Relaxed structures: I23 Bi12SiO20(100) on P21 HfZrO4(001) [ferroelectric hafnia (100)]

1 cell of Bi12SiO20(100) on 4 of HfZrO4(001), with [010] along [100]; the film is strained by +0.5% and +0.1% in the plane and +0.1% along its normal. The learned potential PET-MAD placed the film on the substrate, for up to three pairs of terminations. DFT then relaxed up to 6 Å on each side of the interface, with the rest of the substrate held and the rest of the film rigid, and the same atoms of each slab alone.

The interface (48 Bi, 32 Hf, 208 O, 4 Si and 32 Zr atoms), relaxed in r2SCAN+rVV10:
324
Lattice="10.0787 0 0 0 10.1206 0 0 0 56" pbc="T T F"
O 5.006 1.251 7.569
O 10.046 1.251 7.569
O 5.006 6.311 7.569
O 10.046 6.311 7.569
O 2.551 3.938 7.743
O 7.59 3.938 7.743
O 2.551 8.998 7.743
O 7.59 8.998 7.743
Zr 3.819 2.526 8.526
Zr 8.859 2.526 8.526
Zr 3.819 7.587 8.526
Zr 8.859 7.587 8.526
Zr 1.22 0.051 8.677
Zr 6.26 0.051 8.677
Zr 1.22 5.111 8.677
Zr 6.26 5.111 8.677
O 2.286 1.614 9.379
O 7.326 1.614 9.379
O 2.286 6.674 9.379
O 7.326 6.674 9.379
O 4.958 3.786 9.649
O 9.998 3.786 9.649
O 4.958 8.847 9.649
O 9.998 8.847 9.649
O 4.916 1.265 10.173
O 9.955 1.265 10.173
O 4.916 6.325 10.173
O 9.955 6.325 10.173
O 2.312 4.186 10.497
O 7.351 4.186 10.497
O 2.312 9.246 10.497
O 7.351 9.246 10.497
Hf 1.201 2.529 11.104
Hf 6.24 2.529 11.104
Hf 1.201 7.589 11.104
Hf 6.24 7.589 11.104
Hf 3.86 0.02 11.421
Hf 8.899 0.02 11.421
Hf 3.86 5.081 11.421
Hf 8.899 5.081 11.421
O 2.828 1.747 11.998
O 7.867 1.747 11.998
O 2.828 6.807 11.998
O 7.867 6.807 11.998
O 0.189 3.791 12.407
O 5.228 3.791 12.407
O 0.189 8.852 12.407
O 5.228 8.852 12.407
O 0.182 1.266 12.723
O 5.221 1.266 12.723
O 0.182 6.327 12.723
O 5.221 6.327 12.723
O 2.894 4.362 13.21
O 7.934 4.362 13.21
O 2.894 9.422 13.21
O 7.934 9.422 13.21
Zr 3.859 2.51 13.74
Zr 8.898 2.51 13.74
Zr 3.859 7.57 13.74
Zr 8.898 7.57 13.74
Zr 1.175 5.04 14.071
Zr 6.215 5.04 14.071
Zr 1.175 10.1 14.071
Zr 6.215 10.1 14.071
O 2.14 1.832 14.601
O 7.179 1.832 14.601
O 2.14 6.892 14.601
O 7.179 6.892 14.601
O 4.842 3.784 15.144
O 9.881 3.784 15.144
O 4.842 8.844 15.144
O 9.881 8.844 15.144
O 4.833 1.252 15.314
O 9.872 1.252 15.314
O 4.833 6.313 15.314
O 9.872 6.313 15.314
O 2.173 4.335 15.839
O 7.212 4.335 15.839
O 2.173 9.395 15.839
O 7.212 9.395 15.839
Hf 1.164 2.516 16.361
Hf 6.203 2.516 16.361
Hf 1.164 7.576 16.361
Hf 6.203 7.576 16.361
Hf 3.871 5.046 16.697
Hf 8.91 5.046 16.697
Hf 3.871 10.106 16.697
Hf 8.91 10.106 16.697
O 2.862 1.805 17.219
O 7.901 1.805 17.219
O 2.862 6.865 17.219
O 7.901 6.865 17.219
O 0.202 3.782 17.744
O 5.241 3.782 17.744
O 0.202 8.843 17.744
O 5.241 8.843 17.744
O 0.193 1.254 17.914
O 5.232 1.254 17.914
O 0.193 6.314 17.914
O 5.232 6.314 17.914
O 2.895 4.362 18.457
O 7.935 4.362 18.457
O 2.895 9.422 18.457
O 7.935 9.422 18.457
Zr 3.86 2.51 18.987
Zr 8.899 2.51 18.987
Zr 3.86 7.57 18.987
Zr 8.899 7.57 18.987
Zr 1.176 5.04 19.317
Zr 6.216 5.04 19.317
Zr 1.176 10.1 19.317
Zr 6.216 10.1 19.317
O 2.141 1.832 19.848
O 7.18 1.832 19.848
O 2.141 6.892 19.848
O 7.18 6.892 19.848
O 4.843 3.784 20.391
O 9.882 3.784 20.391
O 4.843 8.844 20.391
O 9.882 8.844 20.391
O 4.834 1.252 20.56
O 9.873 1.252 20.56
O 4.834 6.313 20.56
O 9.873 6.313 20.56
O 2.174 4.335 21.086
O 7.213 4.335 21.086
O 2.174 9.395 21.086
O 7.213 9.395 21.086
Hf 1.165 2.516 21.608
Hf 6.204 2.516 21.608
Hf 1.165 7.576 21.608
Hf 6.204 7.576 21.608
Hf 3.872 5.046 21.944
Hf 8.912 5.046 21.944
Hf 3.872 10.106 21.944
Hf 8.912 10.106 21.944
O 2.863 1.805 22.465
O 7.902 1.805 22.465
O 2.863 6.865 22.465
O 7.902 6.865 22.465
O 0.197 3.803 22.926
O 5.245 3.8 22.953
O 0.178 8.833 22.954
O 5.239 8.846 22.977
O 0.227 1.258 23.165
O 5.215 1.263 23.239
O 5.234 6.317 23.179
O 0.158 6.31 23.269
O 2.88 4.327 23.72
O 7.946 4.368 23.741
O 2.862 9.355 23.66
O 7.911 9.392 23.703
Zr 8.97 2.544 24.206
Zr 3.837 7.557 24.231
Zr 3.879 2.551 24.293
Zr 8.849 7.567 24.276
Zr 6.254 5.105 24.547
Zr 1.194 10.08 24.51
Zr 1.209 5.057 24.639
Zr 6.229 10.111 24.602
O 7.308 1.792 25.093
O 2.115 6.889 25.14
O 7.134 6.904 25.166
O 2.387 1.565 25.274
O 0.047 3.66 25.474
O 5.04 3.799 25.537
O 9.894 8.842 25.511
O 4.8 8.878 25.55
O 9.947 1.27 25.801
O 4.723 6.279 25.84
O 4.983 1.278 25.986
O 9.875 6.202 26.208
O 2.121 9.262 26.287
O 2.367 4.25 26.377
O 7.245 9.321 26.364
O 7.413 4.396 26.522
Hf 6.386 2.656 26.782
Hf 1.159 7.543 26.895
Hf 6.032 7.638 26.861
Hf 8.97 0.043 27.012
Hf 3.596 0.16 27.036
Hf 1.108 2.69 26.994
Hf 3.93 5.068 27.401
O 7.631 1.441 27.786
O 2.867 1.904 27.842
Hf 8.703 5.179 27.883
O 7.649 7.034 27.936
O 2.51 6.575 27.98
O 9.85 8.601 28.05
O 5.095 3.439 28.127
O 4.973 9.143 28.096
O 0.204 3.975 28.154
O 5.143 6.425 28.347
O 0.297 1.069 28.421
O 2.494 9.65 28.926
O 7.895 4.077 29.397
Si 1.221 0.346 29.605
Bi 4.051 7.904 29.577
Bi 8.329 8.254 29.599
Bi 3.97 2.278 29.698
O 3.285 4.247 29.865
O 9.134 6.375 29.923
Bi 7.814 2.099 30.058
O 1.9 1.521 30.559
O 0.303 9.551 30.617
O 6.009 7.931 30.739
O 6.13 2.933 31.133
Bi 0.902 3.678 31.436
Bi 1.222 7.264 31.522
Bi 4.333 5.177 31.604
Bi 7.861 5.464 31.598
O 9.114 2.499 31.781
O 3.083 8.363 31.871
O 7.381 0.294 32.197
O 4.684 0.514 32.163
O 2.398 5.545 32.318
O 9.751 5.259 32.443
O 8.052 7.44 32.639
O 4.052 3.409 32.734
Bi 6.136 8.617 32.699
Bi 2.765 0.116 32.871
Bi 9.317 0.574 32.936
Bi 5.854 2.113 33.035
O 1.193 2.883 33.362
O 0.838 8.013 33.423
O 5.101 6.37 33.721
O 6.971 4.466 33.772
O 8.518 1.734 34.588
Bi 2.837 3.679 34.58
Bi 9.229 7.21 34.583
O 3.545 9.156 34.588
Si 6.03 5.444 34.714
O 3.538 1.732 34.853
Bi 9.25 3.667 34.865
Bi 2.812 7.224 34.861
O 8.522 9.156 34.851
O 5.043 4.532 35.672
O 7.013 6.351 35.679
O 0.842 2.876 36.073
O 1.136 8.008 36.071
Bi 9.31 0.223 36.542
Bi 2.743 0.545 36.547
Bi 6.195 2.228 36.487
Bi 5.857 8.662 36.485
O 8.012 3.451 36.713
O 4.044 7.438 36.712
O 2.334 5.307 37.197
O 9.721 5.584 37.192
O 4.679 0.234 37.271
O 7.375 0.534 37.267
O 2.978 2.372 37.779
O 9.077 8.512 37.774
Bi 7.796 5.298 37.921
Bi 4.263 5.591 37.919
Bi 1.142 3.606 38.006
Bi 0.839 7.277 38.005
O 5.903 2.925 38.431
O 6.154 7.968 38.428
O 0.085 1.374 38.798
O 1.895 9.517 38.795
Bi 4.19 2.15 39.624
O 8.584 4.095 39.629
O 3.479 6.794 39.629
Bi 7.877 8.74 39.621
Si 0.99 0.384 39.755
Bi 7.851 2.164 39.902
O 3.482 4.096 39.892
O 8.577 6.792 39.894
Bi 4.211 8.727 39.906
O 1.974 1.29 40.72
O 0.004 9.592 40.713
O 6.176 2.947 41.112
O 5.881 7.936 41.114
Bi 0.818 3.602 41.526
Bi 1.156 7.288 41.528
Bi 4.27 5.283 41.583
Bi 7.783 5.606 41.588
O 9.083 2.377 41.753
O 2.972 8.511 41.754
O 7.374 0.246 42.238
O 4.682 0.523 42.233
O 9.718 5.295 42.312
O 2.336 5.594 42.308
O 4.038 3.452 42.815
O 8.017 7.433 42.82
Bi 2.756 0.238 42.962
Bi 9.302 0.531 42.96
Bi 5.878 2.216 43.046
Bi 6.181 8.666 43.047
O 1.154 2.843 43.419
O 0.826 8.045 43.422
O 6.832 4.38 43.981
O 5.229 6.503 43.971
O 8.485 1.704 44.648
Bi 2.747 3.646 44.647
O 3.579 9.186 44.647
Bi 9.316 7.245 44.652
O 3.552 1.71 44.894
Bi 9.134 3.65 44.938
Si 6.025 5.442 44.92
Bi 2.925 7.242 44.937
O 8.51 9.181 44.895
O 4.933 4.716 45.933
O 7.11 6.168 45.942
O 0.814 2.878 46.047
O 1.165 8.014 46.047
Bi 9.167 0.098 46.656
Bi 2.896 0.676 46.658
O 8.043 3.483 46.777
O 4.024 7.404 46.771
Bi 6.149 2.338 46.903
Bi 5.915 8.547 46.91
O 2.257 5.363 47.255
O 9.797 5.537 47.254
O 4.72 0.18 47.47
O 7.347 0.6 47.476
O 3.082 2.605 47.585
O 8.973 8.293 47.587
Bi 1.244 3.658 47.913
Bi 0.732 7.239 47.915
Bi 7.68 5.377 47.965
Bi 4.375 5.508 47.96
O 6.025 3.837 48.403
O 6.032 7.049 48.413

The strained slab of I23 Bi12SiO20(100) alone (48 Bi, 80 O and 4 Si atoms), relaxed in r2SCAN+rVV10:
132
Lattice="10.0787 0 0 0 10.1206 0 0 0 33.6" pbc="T T F"
O 0.059 1.427 7.098
O 1.914 9.448 7.098
Bi 8.265 2.342 7.798
Bi 3.788 8.537 7.8
Si 0.988 0.378 7.911
O 8.883 4.267 7.869
O 3.17 6.612 7.869
Bi 4.158 1.918 8.179
Bi 7.896 8.961 8.18
O 3.284 3.749 8.319
O 8.771 7.13 8.321
O 2.017 1.254 8.886
O 10.039 9.624 8.888
O 6.047 2.862 8.989
O 6.009 8.017 8.989
Bi 4.179 5.324 9.417
Bi 7.875 5.555 9.419
Bi 0.898 3.691 9.505
Bi 1.076 7.188 9.505
O 8.992 2.312 9.8
O 3.06 8.567 9.801
O 4.479 0.893 10.092
O 7.575 9.986 10.092
O 9.749 5.37 10.361
O 2.305 5.508 10.36
Bi 2.689 0.228 11.044
Bi 9.366 0.533 11.042
O 4.192 3.594 11.003
O 7.862 7.284 11.005
Bi 5.943 2.43 11.056
Bi 6.113 8.45 11.057
O 1.139 2.888 11.459
O 0.835 7.99 11.46
O 6.917 4.41 11.876
O 5.134 6.471 11.877
O 8.513 1.729 12.695
Bi 2.832 3.675 12.687
Bi 9.225 7.206 12.69
O 3.54 9.151 12.695
Si 6.025 5.439 12.821
O 3.533 1.727 12.96
Bi 9.245 3.662 12.972
Bi 2.807 7.22 12.968
O 8.517 9.152 12.958
O 5.038 4.527 13.779
O 7.008 6.346 13.786
O 0.837 2.872 14.18
O 1.131 8.004 14.178
Bi 9.305 0.218 14.649
Bi 6.191 2.223 14.594
Bi 5.852 8.658 14.592
Bi 2.738 0.541 14.654
O 8.007 3.446 14.82
O 4.039 7.433 14.819
O 2.329 5.303 15.304
O 9.716 5.579 15.299
O 4.674 0.23 15.378
O 7.37 0.529 15.374
O 2.973 2.368 15.886
O 9.072 8.508 15.881
Bi 7.791 5.294 16.028
Bi 4.258 5.587 16.026
Bi 1.137 3.601 16.113
Bi 0.834 7.272 16.112
O 5.898 2.921 16.538
O 6.149 7.963 16.535
O 0.08 1.369 16.905
O 1.891 9.512 16.902
Bi 4.185 2.145 17.731
O 8.579 4.091 17.736
O 3.474 6.79 17.736
Bi 7.872 8.735 17.728
Si 0.986 0.379 17.862
Bi 7.846 2.16 18.009
O 3.477 4.092 17.999
O 8.572 6.788 18.001
Bi 4.206 8.723 18.013
O 1.969 1.286 18.827
O 10.078 9.588 18.82
O 6.171 2.943 19.219
O 5.876 7.932 19.221
Bi 0.813 3.598 19.633
Bi 1.151 7.284 19.635
Bi 4.265 5.279 19.69
Bi 7.778 5.601 19.695
O 9.078 2.373 19.86
O 2.967 8.507 19.861
O 7.369 0.242 20.345
O 4.677 0.519 20.34
O 9.713 5.29 20.419
O 2.331 5.59 20.415
O 4.033 3.447 20.922
O 8.012 7.428 20.927
Bi 2.751 0.233 21.069
Bi 9.297 0.527 21.067
Bi 5.873 2.212 21.153
Bi 6.177 8.662 21.154
O 1.149 2.839 21.526
O 0.821 8.041 21.529
O 6.827 4.376 22.088
O 5.225 6.499 22.078
O 8.48 1.7 22.755
Bi 2.742 3.642 22.754
Bi 9.311 7.24 22.759
O 3.574 9.182 22.754
O 3.547 1.706 23.001
Bi 9.129 3.646 23.045
Si 6.02 5.437 23.027
Bi 2.921 7.237 23.044
O 8.505 9.177 23.002
O 4.928 4.712 24.04
O 7.105 6.163 24.049
O 0.809 2.874 24.154
O 1.161 8.01 24.154
Bi 9.162 0.094 24.763
Bi 2.892 0.672 24.765
O 8.038 3.479 24.884
O 4.019 7.4 24.878
Bi 6.144 2.334 25.01
Bi 5.91 8.543 25.017
O 2.252 5.359 25.362
O 9.792 5.533 25.361
O 4.715 0.176 25.577
O 7.342 0.596 25.583
O 3.077 2.601 25.692
O 8.969 8.289 25.694
Bi 1.239 3.654 26.02
Bi 0.727 7.234 26.023
Bi 7.675 5.373 26.072
Bi 4.37 5.504 26.067
O 6.02 3.833 26.51
O 6.027 7.045 26.52

The interface (48 Bi, 32 Hf, 208 O, 4 Si and 32 Zr atoms), relaxed in r2SCAN+rVV10:
324
Lattice="10.0787 0 0 0 10.1206 0 0 0 56" pbc="T T F"
O 0.007 1.216 7.562
O 5.047 1.216 7.562
O 0.007 6.276 7.562
O 5.047 6.276 7.562
O 2.485 3.902 7.751
O 7.525 3.902 7.751
O 2.485 8.962 7.751
O 7.525 8.962 7.751
Hf 1.207 2.496 8.491
Hf 6.246 2.496 8.491
Hf 1.207 7.556 8.491
Hf 6.246 7.556 8.491
Hf 3.809 0.032 8.673
Hf 8.849 0.032 8.673
Hf 3.809 5.092 8.673
Hf 8.849 5.092 8.673
O 2.71 1.572 9.358
O 7.749 1.572 9.358
O 2.71 6.633 9.358
O 7.749 6.633 9.358
O 0.101 3.769 9.599
O 5.141 3.769 9.599
O 0.101 8.83 9.599
O 5.141 8.83 9.599
O 0.096 1.246 10.145
O 5.136 1.246 10.145
O 0.096 6.306 10.145
O 5.136 6.306 10.145
O 2.776 4.206 10.486
O 7.816 4.206 10.486
O 2.776 9.267 10.486
O 7.816 9.267 10.486
Zr 3.832 2.51 11.102
Zr 8.871 2.51 11.102
Zr 3.832 7.57 11.102
Zr 8.871 7.57 11.102
Zr 1.189 0.005 11.393
Zr 6.229 0.005 11.393
Zr 1.189 5.065 11.393
Zr 6.229 5.065 11.393
O 2.172 1.769 11.983
O 7.212 1.769 11.983
O 2.172 6.83 11.983
O 7.212 6.83 11.983
O 4.861 3.786 12.416
O 9.9 3.786 12.416
O 4.861 8.846 12.416
O 9.9 8.846 12.416
O 4.843 1.26 12.72
O 9.882 1.26 12.72
O 4.843 6.321 12.72
O 9.882 6.321 12.72
O 2.172 4.335 13.199
O 7.211 4.335 13.199
O 2.172 9.395 13.199
O 7.211 9.395 13.199
Hf 1.163 2.516 13.721
Hf 6.202 2.516 13.721
Hf 1.163 7.576 13.721
Hf 6.202 7.576 13.721
Hf 3.87 5.046 14.056
Hf 8.909 5.046 14.056
Hf 3.87 10.106 14.056
Hf 8.909 10.106 14.056
O 2.861 1.805 14.578
O 7.9 1.805 14.578
O 2.861 6.865 14.578
O 7.9 6.865 14.578
O 0.201 3.782 15.104
O 5.24 3.782 15.104
O 0.201 8.843 15.104
O 5.24 8.843 15.104
O 0.192 1.254 15.274
O 5.231 1.254 15.274
O 0.192 6.314 15.274
O 5.231 6.314 15.274
O 2.894 4.362 15.816
O 7.934 4.362 15.816
O 2.894 9.422 15.816
O 7.934 9.422 15.816
Zr 3.859 2.51 16.347
Zr 8.898 2.51 16.347
Zr 3.859 7.57 16.347
Zr 8.898 7.57 16.347
Zr 1.175 5.04 16.677
Zr 6.215 5.04 16.677
Zr 1.175 10.1 16.677
Zr 6.215 10.1 16.677
O 2.14 1.832 17.208
O 7.179 1.832 17.208
O 2.14 6.892 17.208
O 7.179 6.892 17.208
O 4.842 3.784 17.75
O 9.881 3.784 17.75
O 4.842 8.844 17.75
O 9.881 8.844 17.75
O 4.833 1.252 17.92
O 9.872 1.252 17.92
O 4.833 6.313 17.92
O 9.872 6.313 17.92
O 2.173 4.335 18.446
O 7.212 4.335 18.446
O 2.173 9.395 18.446
O 7.212 9.395 18.446
Hf 1.164 2.516 18.968
Hf 6.203 2.516 18.968
Hf 1.164 7.576 18.968
Hf 6.203 7.576 18.968
Hf 3.871 5.046 19.303
Hf 8.91 5.046 19.303
Hf 3.871 10.106 19.303
Hf 8.91 10.106 19.303
O 2.862 1.805 19.825
O 7.901 1.805 19.825
O 2.862 6.865 19.825
O 7.901 6.865 19.825
O 0.202 3.782 20.351
O 5.241 3.782 20.351
O 0.202 8.843 20.351
O 5.241 8.843 20.351
O 0.193 1.254 20.52
O 5.232 1.254 20.52
O 0.193 6.314 20.52
O 5.232 6.314 20.52
O 2.895 4.362 21.063
O 7.935 4.362 21.063
O 2.895 9.422 21.063
O 7.935 9.422 21.063
Zr 3.86 2.51 21.594
Zr 8.899 2.51 21.594
Zr 3.86 7.57 21.594
Zr 8.899 7.57 21.594
Zr 1.176 5.04 21.924
Zr 6.216 5.04 21.924
Zr 1.176 10.1 21.924
Zr 6.216 10.1 21.924
O 2.141 1.832 22.454
O 7.18 1.832 22.454
O 2.141 6.892 22.454
O 7.18 6.892 22.454
O 4.863 3.78 22.949
O 4.854 8.863 22.922
O 9.889 8.861 22.948
O 9.889 3.784 22.977
O 9.875 1.256 23.187
O 4.801 6.324 23.168
O 9.878 6.322 23.236
O 4.869 1.249 23.278
O 2.199 4.286 23.654
O 7.24 4.298 23.683
O 2.194 9.368 23.716
O 7.219 9.396 23.73
Hf 1.194 2.504 24.22
Hf 6.132 7.623 24.183
Hf 6.256 2.513 24.258
Hf 1.144 7.615 24.253
Hf 8.887 0.057 24.547
Hf 3.848 5.042 24.496
Hf 3.82 0.029 24.636
Hf 8.896 5.04 24.578
O 2.902 1.845 25.124
O 7.737 6.776 25.096
O 7.954 1.827 25.154
O 2.623 6.637 25.25
O 0.252 3.821 25.52
O 5.238 3.821 25.463
O 5.032 8.781 25.464
O 0.024 8.853 25.505
O 0.312 1.224 25.823
O 5.135 6.376 25.761
O 0.05 6.343 25.914
O 5.268 1.21 26.123
O 2.95 4.252 26.274
O 7.91 4.28 26.344
O 2.71 9.413 26.377
O 7.75 9.479 26.459
Zr 8.751 7.701 26.744
Zr 9.103 2.584 26.848
Zr 3.895 2.524 26.888
Zr 6.183 5.164 26.953
Zr 1.469 5.283 27.001
Zr 3.952 7.81 26.994
Zr 1.135 0.009 27.48
Zr 6.456 0.164 27.773
O 7.487 6.547 27.807
O 2.151 7.053 27.831
O 2.551 1.584 28.016
O 7.468 2.001 27.969
O 5.306 3.602 28.022
O 0.091 4.137 28.088
O 4.854 9.119 28.148
O 9.969 8.491 28.152
O 10.001 1.403 28.361
O 4.749 6.203 28.402
O 2.58 4.659 28.937
O 7.196 9.306 29.427
Bi 1.025 2.93 29.579
Bi 6.843 3.367 29.577
Si 3.854 5.486 29.601
Bi 1.1 7.393 29.73
O 1.741 9.396 29.791
O 6.008 1.574 30.095
Bi 7.367 7.321 30.071
O 4.799 4.577 30.597
O 3.181 6.662 30.559
O 9.138 2.974 30.753
O 9.049 8.144 31.154
Bi 3.864 2.317 31.507
Bi 4.206 8.852 31.46
Bi 0.752 0.219 31.609
Bi 7.314 0.58 31.587
O 6.054 7.648 31.783
O 1.986 3.433 31.866
O 7.799 5.47 32.198
O 0.413 5.714 32.172
O 2.695 0.572 32.305
O 5.435 0.291 32.453
O 7.147 2.508 32.706
Bi 9.059 3.682 32.709
O 1.05 8.576 32.739
Bi 2.331 5.291 32.871
Bi 5.87 5.733 32.955
Bi 9.317 7.309 33.056
O 4.26 3.058 33.413
O 3.91 8.053 33.38
O -0.001 1.416 33.719
O 8.211 9.626 33.8
Bi 5.954 2.267 34.589
O 1.556 4.213 34.597
O 6.662 6.911 34.597
Bi 2.268 8.857 34.592
Si 9.147 0.503 34.723
Bi 2.288 2.28 34.874
O 6.655 4.215 34.862
O 1.56 6.911 34.86
Bi 5.928 8.843 34.871
O 8.16 1.415 35.681
O 0.051 9.716 35.689
O 3.959 3.07 36.083
O 4.253 8.059 36.081
Bi 9.312 3.719 36.496
Bi 8.974 7.405 36.495
Bi 5.86 5.401 36.557
Bi 2.348 5.724 36.551
O 1.05 2.496 36.722
O 7.161 8.63 36.721
O 2.759 0.363 37.201
O 5.451 0.64 37.207
O 0.414 5.413 37.277
O 7.796 5.712 37.28
O 6.095 3.574 37.789
O 2.115 7.555 37.783
Bi 7.38 0.355 37.929
Bi 0.834 0.648 37.931
Bi 4.259 2.341 38.016
Bi 3.955 8.79 38.014
O 9.02 3.021 38.44
O 9.271 8.1 38.438
O 3.202 4.573 38.808
O 5.012 6.55 38.804
O 1.622 1.851 39.638
Bi 7.307 3.797 39.633
Bi 0.915 7.327 39.63
O 6.596 9.273 39.639
Si 4.107 5.563 39.764
O 6.599 1.851 39.901
Bi 0.889 3.783 39.912
Bi 7.328 7.34 39.915
O 1.615 9.275 39.904
O 5.09 4.656 40.73
O 3.121 6.475 40.722
O 9.293 2.999 41.122
O 8.998 8.131 41.124
Bi 3.935 2.345 41.536
Bi 4.273 8.779 41.537
Bi 0.821 0.341 41.598
Bi 7.387 0.663 41.592
O 2.121 3.569 41.763
O 6.089 7.556 41.763
O 7.799 5.423 42.242
O 0.412 5.7 42.248
O 5.453 0.352 42.318
O 2.756 0.652 42.321
O 7.154 2.495 42.824
O 1.056 8.634 42.83
Bi 2.34 5.415 42.97
Bi 5.873 5.709 42.972
Bi 8.995 3.73 43.055
Bi 9.298 7.401 43.056
O 4.271 3.103 43.428
O 3.943 8.022 43.431
O 9.948 1.566 43.99
O 8.346 9.564 43.98
Bi 5.864 2.3 44.657
O 1.523 4.242 44.658
O 6.695 6.881 44.657
Bi 2.354 8.822 44.661
Si 9.142 0.505 44.93
Bi 2.172 2.296 44.948
O 6.669 4.236 44.903
O 1.548 6.886 44.904
Bi 6.042 8.825 44.946
O 8.05 1.23 45.943
O 0.148 9.9 45.951
O 3.931 3.068 46.057
O 4.282 8.053 46.057
Bi 6.013 5.27 46.667
Bi 2.205 5.848 46.666
O 1.081 2.463 46.786
O 7.141 8.663 46.781
Bi 9.266 3.608 46.912
Bi 9.032 7.52 46.92
O 2.835 0.409 47.263
O 5.374 0.583 47.264
O 0.385 5.347 47.486
O 7.837 5.766 47.479
O 6.199 3.342 47.595
O 2.012 7.774 47.597
Bi 4.361 2.288 47.922
Bi 3.849 8.829 47.925
Bi 7.492 0.439 47.97
Bi 0.718 0.569 47.974
O 9.142 2.109 48.413
O 9.149 9.018 48.422
